Relaxed structures from a DFT study of an As dangling bond (backed by three Ga) near the interface of HfO2 on GaAs(110)

They can include metastable forms and reference structures, such as a clean host or a free molecule. Learned potentials proposed many of the starting structures, and made any amorphous part.

A periodic cell (As48Ga48H3Hf39O78, charge -1), relaxed in HSE06:
216
Lattice="11.3358 0 0 0 12.0234 0 -0.0142 0.5917 27.5038" pbc="T T T"
As 7.077 0.105 0.015
Ga 8.192 2.273 0.132
As 7.152 8.332 0.187
As 1.26 0.107 0.302
As 6.933 4.407 0.29
Ga 2.838 2.046 0.442
As 1.326 4.03 0.449
Ga 8.621 10.236 0.502
Ga 8.442 6.327 0.609
Ga 2.679 10.161 0.581
As 1.307 8.08 0.729
Ga 2.633 6.013 0.821
Ga 5.85 0.187 2.179
As 9.819 2.182 2.198
Ga 5.841 8.258 2.263
Ga 0.012 0.228 2.391
As 4.314 2.127 2.413
Ga 5.659 4.195 2.388
As 4.349 10.222 2.354
Ga 11.291 4.104 2.456
As 9.939 6.158 2.526
As 4.362 6.253 2.479
As 9.962 10.252 2.54
Ga 11.248 8.206 2.704
As 7.088 0.17 4.34
Ga 8.517 2.162 4.297
As 1.45 0.211 4.408
Ga 2.922 2.172 4.428
As 1.479 4.175 4.391
As 7.089 4.16 4.403
As 7.101 8.204 4.403
Ga 2.9 10.239 4.373
Ga 2.891 6.205 4.456
Ga 8.481 6.177 4.476
As 1.488 8.216 4.544
Ga 8.507 10.215 4.485
As 9.944 2.19 6.328
Ga 0.037 0.193 6.431
Ga 5.703 0.181 6.357
Ga 0.044 4.189 6.379
Ga 5.699 4.177 6.426
As 9.946 6.19 6.447
Ga 5.696 8.213 6.408
As 4.269 10.214 6.416
As 4.284 2.176 6.463
As 4.297 6.193 6.469
Ga 0.032 8.2 6.515
As 9.957 10.206 6.475
Ga 8.533 2.191 8.342
As 1.471 4.197 8.374
As 7.104 4.187 8.442
Ga 8.524 6.197 8.443
As 7.105 8.213 8.433
Ga 2.852 10.219 8.431
As 7.128 12.193 8.359
As 1.421 0.187 8.479
Ga 2.859 2.172 8.46
Ga 2.885 6.2 8.48
As 1.46 8.19 8.505
Ga 8.558 10.195 8.486
As 9.989 2.211 10.329
Ga 5.689 12.198 10.336
Ga 0.077 4.209 10.36
Ga 5.644 4.184 10.433
As 9.941 6.181 10.446
Ga 5.665 8.243 10.424
As 4.25 2.162 10.48
As 4.276 6.216 10.512
Ga 0.068 8.15 10.525
As 4.212 10.225 10.462
As 10.008 10.166 10.504
Ga 0.036 12.214 10.535
Ga 8.509 2.287 12.247
As 7.294 12.19 12.205
As 1.534 4.181 12.33
As 7.037 4.2 12.44
Ga 8.396 6.221 12.354
As 7.034 8.238 12.438
Ga 8.585 10.126 12.494
Ga 2.751 10.217 12.491
Ga 2.918 2.136 12.579
Ga 2.987 6.154 12.642
As 1.464 8.121 12.572
As 1.371 12.238 12.642
Ga 5.694 12.107 13.937
As 10.025 2.35 14.201
Ga 0.004 4.51 14.153
As 9.675 6.247 14.411
Ga 11.189 8.201 14.427
As 4.172 10.239 14.407
Ga 5.699 4.168 14.533
Ga 5.658 8.249 14.496
As 4.355 2.064 14.56
Ga 11.129 12.24 14.635
As 4.301 6.191 14.748
As 9.803 10.198 14.681
H 8.974 2.41 15.29
O 1.158 5.067 15.443
O 6.482 11.7 15.61
H 6.627 8.464 15.707
O 7.015 4.136 15.972
O 0.4 8.029 16.326
O 0.076 0.741 16.52
Hf 4.363 11.95 16.621
Hf 8.321 5.626 16.746
Hf 1.564 6.266 16.842
O 8.654 7.897 17.222
O 9.054 3.826 17.317
Hf 10.23 9.073 17.344
O 6.526 6.309 17.444
Hf 7.22 11.62 17.402
O 3.072 1.214 17.468
O 5.849 1.206 17.481
O 2.732 10.777 17.49
Hf 6.917 2.877 17.638
O 3.234 7.499 17.644
O 8.521 1.322 17.708
Hf 10.381 2.342 17.665
O 2.89 4.932 17.721
O 5.36 10.526 17.765
O 8.968 10.666 17.82
O 5.087 3.796 17.869
Hf 4.636 5.952 18.033
O 0.232 5.56 18.064
Hf 1.291 12.213 18.068
O 1.072 2.476 18.216
Hf 3.202 3.035 18.4
Hf 3.699 9.311 18.488
O 8.712 5.959 18.748
O 0.052 10.432 18.681
Hf 7.415 7.573 18.944
O 10.809 0.944 19.139
O 10.619 7.953 19.069
O 5.275 7.763 19.24
O 7.246 11.787 19.503
Hf 9.319 11.708 19.613
O 7.15 3.228 19.672
O 10.41 3.468 19.684
Hf 10.54 5.944 19.659
O 2.146 9.095 19.87
O 7.677 9.28 19.886
O 1.934 0.695 19.989
O 4.337 2.161 20.047
O 4.918 5.245 19.997
O 2.242 3.762 20.061
O 4.222 10.344 20.224
Hf 0.154 9.167 20.388
Hf 0.714 2.42 20.452
Hf 6.28 10.476 20.68
O 7.244 6.828 20.84
Hf 8.769 3.399 20.948
O 8.93 1.255 20.983
Hf 5.523 3.465 20.989
O 0.663 6.386 21.05
O 10.116 10.605 21.093
O 9.394 5.291 21.237
Hf 3.486 0.61 21.256
Hf 5.257 6.809 21.285
O 3.285 7.072 21.459
Hf 2.254 5.168 21.58
O 5.414 12.105 21.621
O 10.046 8.053 21.697
Hf 3.118 9.171 21.757
O 5.284 8.828 21.915
O 0.148 1.291 22.092
O 0.882 3.697 22.122
O 7.213 4.329 22.129
O 1.134 8.916 22.231
O 4.1 4.287 22.254
O 7.523 10.851 22.36
O 3.03 11.076 22.546
O 2.875 1.886 22.583
Hf 8.162 6.262 22.604
O 5.906 2.316 22.715
Hf 9.19 9.573 22.766
Hf 9.656 0.894 22.884
O 9.306 2.986 22.864
Hf 0.19 7.254 23.085
O 5.891 6.502 23.187
O 1.765 5.891 23.391
O 7.737 8.266 23.37
Hf 6.235 12.279 23.421
O 9.974 6.063 23.633
Hf 0.931 2.411 23.76
O 10.021 11.144 23.807
O 3.501 8.88 23.946
O 7.896 1.137 24.049
Hf 4.207 3.035 23.976
Hf 7.598 3.182 24.042
Hf 5.797 8.653 23.959
O 10.262 8.607 24.192
O 5.509 10.612 24.296
O 4.56 0.947 24.479
O 7.8 5.322 24.497
O 10.702 1.441 24.621
Hf 3.389 11.357 24.554
O 1.708 12.443 24.658
O 2.404 3.214 24.841
O 3.99 5.023 24.801
O 0.163 4.235 24.914
O 5.907 3.523 25.018
Hf 5.796 5.669 25.221
O 0.89 7.291 25.165
Hf 2.013 5.249 25.305
O 0.974 9.878 25.337
Hf 9.797 5.102 25.402
Hf 11.301 11.66 25.417
O 5.514 7.583 25.543
Hf 2.561 8.531 25.696
O 8.803 3.375 25.792
Hf 10.736 8.579 26.108
O 3.413 10.32 26.317
O 3.069 6.742 26.436
O 9.765 6.788 26.57
O 10.043 10.434 26.61
H 3.882 2.63 26.786

A periodic cell (As96Ga96H7Hf78O156, charge +1), relaxed in HSE06:
433
Lattice="11.3358 12.0234 0 -11.3358 12.0234 0 -0.0142 0.5917 27.5038" pbc="T T T"
As 7.031 8.019 0.047
Ga -3.109 14.231 0.116
Ga 8.2 14.284 0.082
Ga 8.561 10.317 0.229
As -10.117 12.104 0.284
As 1.202 12.139 0.309
As -4.424 16.313 0.342
As 6.879 16.379 0.277
As 1.281 4.031 0.396
Ga -8.542 14.054 0.42
Ga 2.797 14.066 0.43
As 1.289 16.062 0.409
Ga -2.663 10.351 0.477
Ga -2.852 6.146 0.624
Ga -8.685 10.147 0.571
Ga 2.615 10.177 0.578
Ga -2.841 18.137 0.582
As 1.264 8.079 0.724
As -4.021 8.296 0.653
As 1.284 20.097 0.707
Ga 2.59 6.017 0.772
Ga 2.61 18.04 0.788
As -1.566 2.15 2.163
Ga 5.594 8.137 2.25
Ga -5.512 12.182 2.19
Ga 5.808 12.189 2.169
As -1.545 14.172 2.199
As 4.29 10.207 2.333
Ga 11.234 12.17 2.324
Ga -0.062 4.062 2.439
As -7.048 10.221 2.374
Ga -0.011 12.229 2.415
As -7.083 14.099 2.404
As 4.264 14.125 2.406
Ga -5.714 16.14 2.436
Ga -0.064 16.093 2.435
Ga 5.635 16.176 2.402
As -1.555 22.156 2.397
As 4.248 6.129 2.492
Ga -5.661 8.216 2.503
As -1.431 18.151 2.535
As 4.293 18.209 2.498
As -1.412 6.115 2.558
As -1.407 10.229 2.555
Ga -0.118 8.179 2.705
Ga -0.128 20.203 2.662
As 7.033 8.154 4.302
As -4.288 12.174 4.344
As 7.044 12.176 4.315
Ga -2.849 14.155 4.308
Ga 8.481 14.163 4.287
As 1.417 4.115 4.394
Ga -8.511 10.217 4.389
Ga 2.854 10.207 4.386
Ga 8.424 10.174 4.43
As -10.002 12.176 4.367
As 1.416 12.209 4.42
Ga -8.49 14.128 4.416
Ga 2.887 14.168 4.436
As -4.292 16.141 4.427
As 1.424 16.163 4.389
As 7.047 16.154 4.411
Ga -2.892 6.134 4.505
Ga 2.8 6.15 4.489
As -4.259 8.176 4.496
As 1.44 8.187 4.549
Ga -2.869 10.201 4.507
Ga -2.914 18.158 4.474
Ga 2.818 18.194 4.472
As 1.418 20.217 4.526
As -1.447 2.158 6.322
As -1.432 14.182 6.334
Ga -0.01 4.149 6.393
Ga 5.635 8.173 6.363
As -7.123 10.189 6.417
As 4.233 10.188 6.407
Ga -5.683 12.174 6.365
Ga 0.001 12.189 6.449
Ga 5.66 12.182 6.351
Ga 11.303 12.178 6.423
As -7.121 14.153 6.449
Ga -5.7 16.153 6.443
Ga -0.007 16.182 6.384
Ga 5.651 16.179 6.44
As -1.444 18.186 6.436
As -1.45 22.19 6.422
As -1.426 6.161 6.461
As 4.244 6.153 6.462
Ga -5.697 8.188 6.473
Ga -0.012 8.175 6.529
As -1.418 10.184 6.485
As 4.243 14.178 6.465
As 4.241 18.193 6.473
Ga -0.025 20.196 6.51
As 7.084 12.172 8.347
Ga 8.483 14.193 8.345
As 1.43 4.171 8.373
As 7.058 8.183 8.386
Ga -8.534 10.196 8.44
Ga 2.815 10.196 8.436
As -4.253 12.17 8.357
Ga -2.847 14.186 8.352
As -4.281 16.178 8.444
As 1.428 16.2 8.371
As 7.061 16.193 8.445
Ga -2.864 18.19 8.441
Ga -2.854 6.175 8.46
Ga 2.84 6.175 8.483
As -4.269 8.193 8.468
As 1.423 8.171 8.505
Ga -2.82 10.176 8.501
Ga 8.506 10.167 8.46
As -9.972 12.181 8.464
As 1.388 12.19 8.485
Ga -8.529 14.163 8.463
Ga 2.819 14.177 8.469
Ga 2.837 18.202 8.491
As 1.41 20.193 8.494
As -1.385 2.197 10.32
Ga -5.687 12.178 10.34
Ga 5.652 12.182 10.334
As -1.385 14.221 10.333
Ga 0.04 4.191 10.367
As -1.425 6.168 10.449
Ga 5.628 8.224 10.399
Ga -5.733 16.182 10.444
Ga 0.037 16.217 10.362
Ga 5.606 16.195 10.442
As -1.437 18.188 10.438
As 4.243 6.198 10.496
Ga 0.032 8.139 10.528
Ga -5.71 8.229 10.456
As -7.165 10.209 10.466
As -1.362 10.156 10.507
As 4.181 10.21 10.458
Ga 0.002 12.201 10.545
As -7.128 14.163 10.478
As 4.217 14.173 10.481
As 4.236 18.227 10.518
Ga 0.023 20.157 10.519
As -1.375 22.171 10.479
Ga -0.01 24.218 10.53
As -4.069 12.18 12.197
As 7.264 12.18 12.195
Ga 8.477 14.298 12.244
As 1.505 4.169 12.331
Ga -2.864 14.303 12.255
As 1.499 16.192 12.331
Ga -2.965 6.212 12.36
As 6.997 8.224 12.413
As 7.011 16.217 12.44
Ga -2.977 18.232 12.353
As -4.328 8.229 12.458
Ga -2.778 10.117 12.504
Ga 8.548 10.111 12.481
Ga -8.619 10.207 12.499
Ga 2.727 10.207 12.496
As -4.339 16.215 12.451
Ga 2.956 6.145 12.621
As 1.439 8.115 12.561
As -10 12.226 12.633
As 1.35 12.23 12.641
Ga -8.451 14.148 12.586
Ga 2.892 14.153 12.587
Ga 2.947 18.165 12.647
As 1.428 20.136 12.562
Ga -5.661 12.103 13.932
Ga 5.674 12.098 13.936
As -1.338 2.338 14.197
Ga -0.017 4.496 14.163
As -1.338 14.367 14.207
Ga -0.032 16.531 14.156
As -1.668 6.249 14.405
Ga -0.154 8.2 14.427
As -7.188 10.241 14.412
As 4.152 10.233 14.413
As -1.696 18.271 14.413
Ga -0.178 20.218 14.417
Ga -5.706 8.25 14.511
Ga 5.626 8.234 14.479
Ga 5.683 16.185 14.535
Ga -0.216 12.241 14.636
Ga 11.108 12.23 14.63
As -6.999 14.085 14.564
As 4.34 14.082 14.565
Ga -5.671 16.203 14.552
As 4.24 6.197 14.735
As -1.543 10.2 14.686
As -1.566 22.216 14.677
As 4.277 18.21 14.75
H -2.384 14.422 15.302
H 8.946 14.421 15.284
O 1.133 17.077 15.442
O 1.119 5.022 15.482
O -4.86 11.697 15.607
O 6.467 11.688 15.615
H 6.626 8.416 15.671
H -4.748 8.463 15.732
O -4.344 16.192 15.998
O 7.016 16.161 15.969
O 0.419 8.026 16.318
O 0.392 20.044 16.312
O 0.096 0.748 16.515
O 0.09 12.777 16.522
Hf 4.376 11.942 16.624
Hf -6.953 11.958 16.615
Hf -3.004 5.622 16.731
Hf 1.611 6.267 16.814
Hf -3.024 17.675 16.771
Hf 1.579 18.292 16.814
O -2.659 7.93 17.22
O -2.265 3.827 17.304
Hf -1.077 9.092 17.335
O -2.281 15.869 17.327
O -2.687 19.913 17.263
Hf -1.107 21.088 17.333
O -4.789 6.319 17.446
Hf -4.092 11.636 17.388
Hf 7.231 11.618 17.398
O -8.584 10.786 17.486
O 2.759 10.78 17.516
O -8.233 13.245 17.48
O 3.094 13.241 17.471
O 5.871 13.229 17.483
O -5.455 13.251 17.466
O -4.812 18.359 17.499
Hf -0.932 2.345 17.644
Hf -0.933 14.383 17.647
Hf -4.394 14.92 17.649
Hf 6.937 14.9 17.628
O 3.251 19.538 17.64
O 2.938 4.942 17.712
O 3.278 7.515 17.68
O 8.549 13.34 17.718
O -2.783 13.361 17.718
O 2.91 16.961 17.7
O -5.948 10.546 17.783
O 5.384 10.523 17.789
O -2.341 10.686 17.825
O 8.976 10.658 17.82
O 5.111 15.824 17.882
O -6.211 15.84 17.951
Hf 4.649 17.991 18.013
O 0.318 5.601 18.105
Hf 4.657 5.977 18.116
Hf -10.018 12.228 18.061
Hf 1.313 12.226 18.068
O 0.257 17.592 18.059
O 1.099 2.493 18.21
O 1.096 14.514 18.215
Hf -8.107 15.072 18.395
Hf 3.225 15.068 18.384
Hf -7.613 9.327 18.478
Hf 3.734 9.322 18.516
O -2.581 5.981 18.726
O 0.087 10.458 18.684
O 0.065 22.466 18.672
O -2.62 17.981 18.798
Hf -3.89 7.596 18.92
Hf -3.911 19.592 19.017
O -0.493 0.96 19.132
O -0.682 7.992 19.075
O -0.502 12.999 19.139
O -0.686 19.98 19.06
O -6.041 7.781 19.23
O 5.299 7.776 19.335
O -4.064 11.823 19.494
O 7.273 11.777 19.508
Hf -0.762 5.988 19.649
Hf -1.994 11.741 19.599
Hf 9.351 11.719 19.587
O -0.899 3.484 19.669
O -4.16 15.27 19.704
O 7.177 15.266 19.662
O -0.899 15.522 19.691
Hf -0.762 17.977 19.651
O 2.186 9.122 19.909
O -3.656 9.3 19.885
O 2.173 21.134 19.866
O 7.729 9.272 19.952
O -9.375 12.74 19.991
O 1.958 12.721 19.999
O 2.275 15.796 20.049
O 4.916 17.283 19.993
O 2.284 3.78 20.064
O -6.976 14.201 20.073
O 4.36 14.179 20.059
O -6.391 17.301 20.072
O -7.111 10.393 20.224
O 4.254 10.358 20.269
Hf 0.739 2.444 20.428
Hf 0.193 9.207 20.391
Hf 0.744 14.458 20.438
Hf 0.184 21.204 20.362
Hf -5.042 10.517 20.653
Hf 6.317 10.481 20.699
O -4.063 6.838 20.818
Hf -2.535 3.421 20.922
Hf -2.534 15.455 20.943
O -4.093 18.863 20.939
O -2.379 13.318 20.985
O 8.963 13.296 20.969
Hf -5.789 15.508 20.987
Hf 5.547 15.502 20.962
O 0.699 18.419 21.047
O 0.697 6.402 21.072
O -1.195 10.642 21.091
O -1.192 22.635 21.075
O -1.91 5.313 21.225
Hf 5.283 18.865 21.245
Hf -7.827 12.649 21.261
Hf 3.521 12.625 21.254
O -1.888 17.337 21.264
Hf 5.277 6.793 21.435
O 3.316 7.1 21.484
O 3.313 19.12 21.459
Hf 2.283 5.185 21.577
O 5.453 12.118 21.637
O -5.891 12.153 21.625
Hf 2.302 17.202 21.56
O -1.242 8.084 21.686
Hf -8.195 9.193 21.746
O -1.276 20.058 21.693
Hf 3.164 9.179 21.783
O -6.031 8.859 21.882
O 5.339 8.842 21.998
O 0.194 1.316 22.082
O 0.922 3.722 22.116
O 0.181 13.332 22.09
O 0.941 15.727 22.118
O 7.239 16.376 22.113
O 4.127 16.305 22.247
O -4.101 16.427 22.163
O 1.155 20.965 22.225
O 1.18 8.941 22.265
O -3.793 10.877 22.348
O -7.174 16.379 22.307
O 7.557 10.872 22.381
Hf -3.146 6.276 22.577
O -8.254 11.091 22.577
O 3.102 11.07 22.61
O -8.396 13.94 22.61
O 2.921 13.887 22.605
Hf -3.068 18.303 22.631
Hf -2.123 9.601 22.741
O 5.96 14.359 22.712
Hf -2.112 21.618 22.732
O -1.995 3.012 22.846
O -5.373 14.391 22.755
Hf -1.645 12.944 22.873
Hf 9.695 12.946 22.858
O -2.004 15.047 22.869
Hf 0.219 7.269 23.071
Hf 0.237 19.284 23.052
O -5.437 6.532 23.169
O -3.573 8.288 23.329
O 1.82 5.924 23.401
Hf -5.053 12.298 23.416
Hf 6.288 12.306 23.424
O 1.809 17.929 23.379
O -5.558 18.657 23.445
O -3.567 20.317 23.374
O -1.332 6.079 23.619
Hf 0.976 2.44 23.742
Hf 0.986 14.442 23.749
O -1.286 18.076 23.66
O -1.305 11.166 23.805
O -1.269 23.184 23.771
Hf -5.51 8.671 23.908
O -7.785 8.861 23.948
Hf 5.88 8.707 24.038
O 3.625 8.832 24.05
O 7.946 13.187 24.047
Hf -7.081 15.099 24.003
Hf 4.254 15.082 23.962
Hf -3.708 15.232 24.017
Hf 7.62 15.23 23.999
O -3.403 13.191 24.053
O -1.069 8.617 24.182
O -1.051 20.632 24.164
O -5.778 10.628 24.307
O 5.585 10.647 24.364
O -3.503 5.336 24.477
O -6.713 13.009 24.506
O 4.622 13.011 24.504
O -3.495 17.381 24.523
O -0.588 1.46 24.602
Hf -7.883 11.398 24.569
Hf 3.441 11.427 24.589
O -0.599 13.486 24.61
O 1.728 12.446 24.694
O -9.585 12.451 24.667
O 2.444 3.261 24.83
O 2.462 15.251 24.839
O 4.033 17.083 24.782
O 0.207 4.249 24.877
O 4.053 5.05 24.91
O 0.226 16.232 24.885
O 5.946 15.579 25.011
O -5.367 15.639 25.059
O 0.887 7.287 25.19
Hf 5.84 17.723 25.188
O 0.91 19.313 25.159
Hf 2.052 5.282 25.299
O 0.935 9.89 25.347
Hf 2.062 17.282 25.279
Hf -5.465 17.685 25.336
O 0.975 21.898 25.339
Hf -1.496 5.101 25.375
Hf -0.039 11.687 25.412
Hf -1.462 17.086 25.407
Hf 0 23.699 25.37
O -5.636 7.638 25.551
Hf 2.515 8.584 25.701
Hf 2.571 20.571 25.671
O -2.502 3.391 25.785
O -2.502 15.398 25.809
O 6.168 7.81 25.934
Hf -0.627 8.583 26.091
Hf -0.584 20.584 26.065
O -7.909 10.326 26.318
O 3.401 10.354 26.335
O 3.184 6.838 26.428
O 3.12 18.797 26.425
O -1.353 22.445 26.526
O -1.611 6.791 26.567
O -1.348 10.436 26.598
O -1.553 18.783 26.571
H -7.487 14.598 26.775
H 3.859 14.614 26.795
H -4.933 8.839 26.961
As 6.941 12.743 27.43
As -4.322 12.696 27.491
